Relaxed structures from a DFT study of Co at the Σ13 (431)[-111] symmetric tilt grain boundary in fcc Cu

They can include metastable forms and reference structures, such as a clean host or a free molecule. Learned potentials proposed many of the starting structures, and made any amorphous part.

A slab (CoCu203, net moment 2 μB), relaxed in r2SCAN with the first 30 atoms held:
204
Lattice="8.2576 5.2632 0 -2.0644 10.5264 0 0 0 36.46" pbc="T T F"
Cu -0.029 3.389 15.951
Cu 2.035 8.652 15.951
Cu 4.101 13.914 15.951
Cu 2.105 2.071 16.213
Cu 4.17 7.334 16.213
Cu 6.234 12.597 16.213
Cu 0.033 5.803 16.358
Cu 6.226 5.803 16.358
Cu 2.098 11.066 16.358
Cu -0.005 1.479 17.526
Cu 4.051 5.285 17.508
Cu 2.059 6.742 17.526
Cu -0.078 10.548 17.508
Cu 6.115 10.548 17.508
Cu 4.125 12.004 17.526
Cu 4.105 2.859 17.551
Cu 1.799 4.215 17.596
Cu -0.025 8.122 17.551
Cu 6.169 8.122 17.551
Cu 3.864 9.479 17.596
Cu 5.928 14.742 17.596
Cu 0.005 5.762 18.693
Cu 6.199 5.762 18.693
Cu 2.071 11.025 18.693
Cu 2.086 2.026 18.859
Cu 4.151 7.29 18.859
Cu 6.215 12.553 18.859
Cu -0.052 3.346 19.14
Cu 2.012 8.609 19.14
Cu 4.077 13.871 19.14
Cu 4.17 4.811 6.499
Cu 0.041 10.074 6.499
Cu 6.235 10.074 6.499
Cu 0.015 3.401 6.796
Cu 2.08 8.664 6.796
Cu 4.144 13.927 6.796
Cu 2.07 1.974 7.095
Cu 4.134 7.237 7.095
Cu 6.199 12.501 7.095
Cu 0.016 5.821 7.393
Cu 6.209 5.821 7.393
Cu 2.08 11.084 7.393
Cu 2.071 4.393 7.723
Cu 4.135 9.656 7.723
Cu 6.2 14.919 7.723
Cu 4.126 2.948 8.06
Cu -0.002 8.211 8.06
Cu 6.191 8.211 8.06
Cu 0 1.537 8.404
Cu 2.064 6.8 8.404
Cu 4.129 12.064 8.404
Cu 4.126 5.416 8.816
Cu -0.003 10.679 8.816
Cu 6.19 10.679 8.816
Cu 0.013 3.988 9.157
Cu 6.206 3.988 9.157
Cu 2.077 9.251 9.157
Cu 2.074 2.582 9.514
Cu 4.138 7.846 9.514
Cu 6.202 13.109 9.514
Cu 0.024 6.425 9.843
Cu 6.217 6.425 9.843
Cu 2.088 11.688 9.843
Cu 2.082 5.009 10.207
Cu 4.146 10.272 10.207
Cu 6.211 15.535 10.207
Cu 4.141 3.582 10.53
Cu 0.012 8.845 10.53
Cu 6.205 8.845 10.53
Cu 0.02 2.17 10.908
Cu 2.084 7.433 10.908
Cu 4.148 12.696 10.908
Cu 4.155 6.024 11.25
Cu 0.026 11.287 11.25
Cu 6.22 11.287 11.25
Cu 0.022 4.594 11.588
Cu 6.216 4.594 11.588
Cu 2.087 9.857 11.588
Cu 2.075 3.184 11.971
Cu 4.139 8.448 11.971
Cu 6.203 13.711 11.971
Cu 0.031 7.028 12.297
Cu 6.225 7.028 12.297
Cu 2.096 12.291 12.297
Cu 0.04 0.353 12.669
Cu 2.104 5.616 12.669
Cu 4.169 10.88 12.669
Cu 4.141 4.178 12.952
Cu 0.012 9.441 12.952
Cu 6.205 9.441 12.952
Cu 0.019 2.778 13.397
Cu 2.083 8.041 13.397
Cu 4.147 13.305 13.397
Cu 2.108 1.383 13.715
Cu 4.172 6.646 13.715
Cu 6.236 11.91 13.715
Cu 0.046 5.195 14.009
Cu 6.24 5.195 14.009
Cu 2.111 10.458 14.009
Cu 2.052 3.8 14.466
Cu 4.117 9.063 14.466
Cu 6.181 14.326 14.466
Cu 0.03 7.64 14.771
Cu 6.224 7.641 14.771
Cu 2.095 12.904 14.771
Cu 0.075 0.946 15.132
Cu 2.139 6.209 15.132
Cu 4.204 11.472 15.131
Cu 4.162 4.747 15.293
Cu 0.032 10.01 15.293
Cu 6.226 10.01 15.293
Cu 4.115 4.694 19.724
Cu -0.014 9.957 19.724
Cu 6.179 9.958 19.724
Cu 0.04 0.893 19.915
Cu 2.105 6.155 19.914
Cu 4.169 11.419 19.914
Cu 0.002 7.591 20.292
Cu 6.195 7.591 20.293
Cu 2.066 12.854 20.292
Cu 2.021 3.752 20.602
Cu 4.085 9.016 20.601
Cu 6.15 14.278 20.602
Cu 0.003 5.144 21.045
Cu 6.197 5.144 21.046
Cu 2.068 10.408 21.045
Cu 2.072 1.325 21.34
Cu 4.136 6.589 21.339
Cu 6.201 11.852 21.34
Cu -0.011 2.722 21.667
Cu 2.054 7.986 21.667
Cu 4.119 13.249 21.668
Cu 4.11 4.128 22.089
Cu -0.019 9.392 22.089
Cu 6.174 9.392 22.089
Cu 0.003 0.299 22.386
Cu 2.067 5.563 22.384
Cu 4.132 10.826 22.384
Cu -0.004 6.976 22.759
Cu 6.189 6.975 22.759
Cu 2.061 12.239 22.758
Cu 2.046 3.13 23.089
Cu 4.111 8.394 23.088
Cu 6.176 13.657 23.09
Cu -0.011 4.541 23.466
Cu 6.183 4.54 23.467
Cu 2.054 9.805 23.464
Cu 4.12 5.967 23.8
Cu -0.008 11.231 23.803
Cu 6.186 11.231 23.802
Cu -0.011 2.119 24.143
Cu 2.054 7.383 24.141
Cu 4.12 12.646 24.143
Cu 4.112 3.531 24.517
Cu -0.017 8.797 24.516
Cu 6.177 8.795 24.516
Cu 2.052 4.954 24.846
Cu 4.117 10.218 24.847
Cu 6.181 15.479 24.851
Cu -0.011 6.369 25.208
Cu 6.181 6.366 25.209
Cu 2.054 11.633 25.208
Cu 2.045 2.522 25.555
Cu 4.111 7.782 25.553
Cu 6.175 13.046 25.558
Cu -0.019 3.937 25.916
Cu 2.046 9.201 25.912
Cu 4.108 14.46 25.919
Cu 4.109 5.359 26.257
Cu -0.017 10.627 26.261
Cu 6.174 10.623 26.259
Cu -0.013 1.517 26.606
Cu 2.052 6.779 26.601
Cu 4.114 12.043 26.607
Cu 4.1 2.928 26.962
Cu -0.024 8.197 26.953
Cu 6.17 8.191 26.952
Cu 2.042 4.344 27.288
Cu 4.111 9.6 27.284
Cu 6.174 14.867 27.291
Cu -0.036 5.766 27.641
Cu 6.157 5.759 27.644
Cu 2.034 11.026 27.645
Cu 2.029 1.896 28.06
Cu 4.096 7.149 28.052
Cu 6.164 12.414 28.058
Cu -0.038 3.303 28.395
Cu 2.033 8.562 28.384
Cu 4.093 13.816 28.4
Cu 4.099 4.742 28.739
Cu -0.021 10.017 28.74
Cu 6.169 10.001 28.732
Cu -0.019 0.909 29.057
Cu 2.044 6.179 29.057
Cu 4.12 11.423 29.056
Cu -0.021 7.597 29.364
Cu 6.167 7.58 29.363
Co 2.028 12.832 29.408
Cu 2.03 3.773 29.655
Cu 4.115 9.01 29.653
Cu 6.178 14.282 29.655
Cu -0.002 5.174 29.961
Cu 6.201 5.151 29.961
Cu 2.082 10.398 29.97

A slab (Cu204), relaxed in r2SCAN with the first 30 atoms held:
204
Lattice="8.2576 5.2632 0 -2.0644 10.5264 0 0 0 36.46" pbc="T T F"
Cu -0.029 3.389 15.951
Cu 2.035 8.652 15.951
Cu 4.101 13.914 15.951
Cu 2.105 2.071 16.213
Cu 4.17 7.334 16.213
Cu 6.234 12.597 16.213
Cu 0.033 5.803 16.358
Cu 6.226 5.803 16.358
Cu 2.098 11.066 16.358
Cu -0.005 1.479 17.526
Cu 4.051 5.285 17.508
Cu 2.059 6.742 17.526
Cu -0.078 10.548 17.508
Cu 6.115 10.548 17.508
Cu 4.125 12.004 17.526
Cu 4.105 2.859 17.551
Cu 1.799 4.215 17.596
Cu -0.025 8.122 17.551
Cu 6.169 8.122 17.551
Cu 3.864 9.479 17.596
Cu 5.928 14.742 17.596
Cu 0.005 5.762 18.693
Cu 6.199 5.762 18.693
Cu 2.071 11.025 18.693
Cu 2.086 2.026 18.859
Cu 4.151 7.29 18.859
Cu 6.215 12.553 18.859
Cu -0.052 3.346 19.14
Cu 2.012 8.609 19.14
Cu 4.077 13.871 19.14
Cu 4.17 4.811 6.5
Cu 0.041 10.074 6.5
Cu 6.235 10.075 6.5
Cu 0.015 3.401 6.797
Cu 2.079 8.665 6.797
Cu 4.144 13.928 6.797
Cu 2.07 1.975 7.096
Cu 4.134 7.238 7.096
Cu 6.199 12.501 7.096
Cu 0.016 5.821 7.393
Cu 6.209 5.821 7.393
Cu 2.08 11.085 7.393
Cu 2.071 4.393 7.724
Cu 4.135 9.657 7.724
Cu 6.199 14.92 7.724
Cu 4.126 2.949 8.06
Cu -0.003 8.212 8.06
Cu 6.191 8.212 8.06
Cu 0 1.538 8.404
Cu 2.064 6.801 8.404
Cu 4.128 12.064 8.404
Cu 4.125 5.416 8.816
Cu -0.003 10.68 8.816
Cu 6.19 10.679 8.816
Cu 0.013 3.988 9.158
Cu 6.206 3.989 9.157
Cu 2.077 9.252 9.157
Cu 2.073 2.583 9.514
Cu 4.138 7.846 9.514
Cu 6.202 13.109 9.514
Cu 0.024 6.426 9.843
Cu 6.217 6.426 9.843
Cu 2.088 11.689 9.843
Cu 2.082 5.009 10.207
Cu 4.146 10.273 10.207
Cu 6.21 15.536 10.207
Cu 4.141 3.583 10.53
Cu 0.012 8.846 10.53
Cu 6.205 8.846 10.53
Cu 0.019 2.17 10.908
Cu 2.084 7.433 10.908
Cu 4.148 12.697 10.908
Cu 4.155 6.024 11.251
Cu 0.026 11.287 11.251
Cu 6.219 11.287 11.251
Cu 0.022 4.595 11.588
Cu 6.215 4.595 11.588
Cu 2.087 9.858 11.588
Cu 2.074 3.185 11.972
Cu 4.139 8.448 11.972
Cu 6.203 13.711 11.972
Cu 0.031 7.028 12.297
Cu 6.225 7.028 12.297
Cu 2.096 12.291 12.297
Cu 0.04 0.353 12.669
Cu 2.104 5.617 12.669
Cu 4.169 10.88 12.669
Cu 4.141 4.178 12.952
Cu 0.012 9.441 12.953
Cu 6.205 9.441 12.953
Cu 0.019 2.778 13.398
Cu 2.083 8.042 13.398
Cu 4.148 13.305 13.398
Cu 2.108 1.383 13.716
Cu 4.172 6.647 13.716
Cu 6.236 11.91 13.715
Cu 0.047 5.195 14.009
Cu 6.24 5.195 14.009
Cu 2.111 10.459 14.009
Cu 2.052 3.8 14.466
Cu 4.117 9.063 14.466
Cu 6.181 14.326 14.466
Cu 0.03 7.641 14.771
Cu 6.224 7.641 14.771
Cu 2.095 12.904 14.771
Cu 0.075 0.946 15.132
Cu 2.139 6.21 15.132
Cu 4.204 11.473 15.131
Cu 4.162 4.747 15.293
Cu 0.033 10.011 15.293
Cu 6.226 10.011 15.293
Cu 4.115 4.695 19.724
Cu -0.014 9.958 19.724
Cu 6.179 9.958 19.724
Cu 0.04 0.893 19.914
Cu 2.105 6.156 19.914
Cu 4.169 11.419 19.914
Cu 0.002 7.592 20.292
Cu 6.195 7.592 20.292
Cu 2.066 12.855 20.292
Cu 2.021 3.752 20.602
Cu 4.086 9.016 20.602
Cu 6.15 14.279 20.602
Cu 0.004 5.145 21.045
Cu 6.197 5.145 21.045
Cu 2.068 10.408 21.045
Cu 2.072 1.326 21.339
Cu 4.136 6.589 21.339
Cu 6.201 11.853 21.339
Cu -0.01 2.723 21.667
Cu 2.054 7.986 21.667
Cu 4.119 13.249 21.667
Cu 4.11 4.129 22.088
Cu -0.019 9.392 22.088
Cu 6.174 9.392 22.088
Cu 0.003 0.3 22.385
Cu 2.068 5.564 22.385
Cu 4.132 10.827 22.385
Cu -0.003 6.976 22.758
Cu 6.19 6.976 22.758
Cu 2.061 12.239 22.758
Cu 2.046 3.131 23.089
Cu 4.111 8.395 23.09
Cu 6.175 13.658 23.089
Cu -0.01 4.542 23.465
Cu 6.183 4.542 23.465
Cu 2.054 9.805 23.465
Cu 4.121 5.968 23.801
Cu -0.008 11.231 23.801
Cu 6.185 11.232 23.801
Cu -0.01 2.121 24.143
Cu 2.054 7.384 24.143
Cu 4.119 12.647 24.143
Cu 4.113 3.533 24.515
Cu -0.016 8.797 24.515
Cu 6.177 8.797 24.515
Cu 2.052 4.955 24.848
Cu 4.116 10.218 24.848
Cu 6.181 15.481 24.848
Cu -0.012 6.37 25.208
Cu 6.182 6.37 25.208
Cu 2.053 11.633 25.208
Cu 2.046 2.521 25.556
Cu 4.111 7.784 25.556
Cu 6.175 13.047 25.556
Cu -0.019 3.938 25.914
Cu 6.174 3.938 25.915
Cu 2.045 9.201 25.914
Cu 4.11 5.361 26.257
Cu -0.019 10.624 26.257
Cu 6.174 10.624 26.257
Cu -0.012 1.517 26.605
Cu 2.052 6.78 26.605
Cu 4.116 12.044 26.605
Cu 4.105 2.931 26.952
Cu -0.024 8.195 26.952
Cu 6.169 8.195 26.952
Cu 2.043 4.341 27.289
Cu 4.108 9.605 27.289
Cu 6.172 14.868 27.289
Cu -0.037 5.765 27.641
Cu 6.156 5.765 27.641
Cu 2.026 11.029 27.641
Cu 2.031 1.888 28.056
Cu 4.095 7.152 28.056
Cu 6.159 12.415 28.056
Cu -0.035 3.301 28.392
Cu 2.029 8.564 28.392
Cu 4.093 13.827 28.392
Cu 4.102 4.744 28.735
Cu -0.027 10.007 28.735
Cu 6.166 10.008 28.735
Cu -0.019 0.909 29.056
Cu 2.045 6.172 29.057
Cu 4.109 11.435 29.055
Cu -0.026 7.587 29.364
Cu 6.167 7.587 29.364
Cu 2.038 12.85 29.363
Cu 2.045 3.755 29.655
Cu 4.109 9.018 29.655
Cu 6.174 14.281 29.655
Cu 0.009 5.159 29.958
Cu 6.202 5.159 29.958
Cu 2.073 10.423 29.957
